Relaxed structures from a DFT study of the aqueous cleavage of the Si-N bond of Si(OPO(OH)2)(OH)2-NHSiH3 (a cluster model of nitride in phosphoric acid) by OH⁻; 3 further explicit waters

They can include metastable forms and fragments. Learned potentials proposed many of the starting structures.

The reactants' complex (15 H, 1 N, 10 O, 1 P and 2 Si atoms, charge -1, singlet), relaxed in B3LYP-D4 in a continuum of water:
29
pbc="F F F"
O -0.124 1.435 -2.422
P 0.425 1.439 -1.027
O 0.347 2.934 -0.493
O 1.816 0.872 -0.833
O -0.579 0.651 -0.065
Si -0.669 -0.697 0.902
O -0.246 -2.006 0.029
O 0.247 -0.438 2.228
N -2.27 -0.962 1.406
Si -3.466 -1.984 0.677
O 1.293 3.268 1.954
O 0.083 -0.851 -3.859
O 1.713 -1.72 -1.777
O 2.573 0.865 1.715
H 0.688 3.07 0.445
H 1.833 2.446 2.037
H 0.488 -1.948 -0.646
H 1.13 -0.003 2.122
H -2.578 -0.439 2.226
H -4.793 -1.582 1.205
H -3.452 -1.834 -0.8
H -3.257 -3.424 0.981
H 0.591 3.178 2.616
H -0.046 -0.004 -3.357
H -0.783 -1.287 -3.842
H 1.18 -1.55 -2.59
H 1.934 -0.809 -1.467
H 3.462 0.535 1.912
H 2.459 0.845 0.724

The products' complex (15 H, 1 N, 10 O, 1 P and 2 Si atoms, charge -1, singlet), relaxed in B3LYP-D4 in a continuum of water:
29
pbc="F F F"
O -0.215 1.595 2.745
P 0.198 1.39 1.318
O 1.007 2.468 0.651
O -1.116 1.08 0.469
O 1.045 0.024 1.263
Si 1.348 -1.318 0.354
O 1.509 -0.892 -1.208
O 0.182 -2.425 0.554
N -0.894 1.156 -2.174
Si -1.393 -0.385 -2.855
O 2.19 1.664 -1.616
O 2.705 -2.029 0.936
O -2.146 -1.399 1.364
O -1.408 -0.553 3.895
H -1.957 -1.211 2.316
H 1.821 2.044 -0.771
H 1.834 0.029 -1.41
H -1.423 1.958 -2.524
H 0.101 1.375 -2.279
H -2.735 -0.18 -3.454
H -1.497 -1.408 -1.793
H -0.452 -0.862 -3.897
H 3.137 1.866 -1.61
H -2.008 -0.523 0.945
H 3.561 -1.637 0.706
H -0.723 -2.106 0.837
H -1.026 1.141 -0.561
H -0.707 -1.104 4.274
H -0.939 0.24 3.523

An intermediate (15 H, 1 N, 10 O, 1 P and 2 Si atoms, charge -1, singlet), relaxed in B3LYP-D4 in a continuum of water:
29
pbc="F F F"
O -2.434 -0.925 -1.281
P -1.921 -1.23 0.141
O -1.721 -2.713 0.397
O -2.714 -0.514 1.222
O -0.433 -0.568 0.188
Si 0.669 -0.001 -0.906
O 1.159 -0.953 -2.172
O 1.298 1.499 -0.62
N 2.08 -0.792 0.151
Si 2.474 0.002 1.72
O 0.881 -3.371 0.679
O -2.38 2.118 1.377
O -0.71 0.701 -1.996
O -1.085 3.011 -0.796
H -1.542 0.068 -1.834
H 1.073 -4.052 0.018
H 0.671 -0.833 -2.999
H 0.7 2.262 -0.741
H 2.932 -0.864 -0.42
H 1.234 0.529 2.316
H 3.458 1.067 1.452
H 3.065 -1.036 2.596
H -0.086 -3.156 0.557
H -1.823 2.255 2.158
H -2.501 1.123 1.317
H -0.99 1.613 -1.694
H 1.771 -1.775 0.317
H -1.521 3.792 -1.166
H -1.602 2.743 0.017

An intermediate (15 H, 1 N, 10 O, 1 P and 2 Si atoms, charge -1, singlet), relaxed in B3LYP-D4 in a continuum of water:
29
pbc="F F F"
O 1.731 -2.64 -1.302
P 0.941 -2.183 -0.103
O -0.479 -2.716 0.002
O 1.786 -2.61 1.188
O 0.897 -0.616 -0.031
Si -0.249 0.689 -0.351
O 0.118 1.455 1.092
O 0.485 1.174 -1.758
N -1.491 2.252 -0.651
Si -0.736 3.802 -1.163
O 2.412 -0.501 -2.798
O -1.724 -2.427 2.386
O -1.608 -0.267 -0.436
O 0.668 -1.642 3.41
H -0.268 -1.837 3.142
H -1.407 -1.223 -0.31
H 0.765 0.966 1.621
H 1.204 0.59 -2.1
H -2.037 2.375 0.209
H -1.622 4.901 -0.712
H -0.651 3.799 -2.636
H 0.587 3.939 -0.529
H 2.191 -1.332 -2.296
H -1.312 -2.561 1.491
H -2.372 -1.718 2.258
H -2.174 1.952 -1.356
H 2.199 -0.699 -3.722
H 0.737 -0.675 3.408
H 1.41 -2.248 2.044
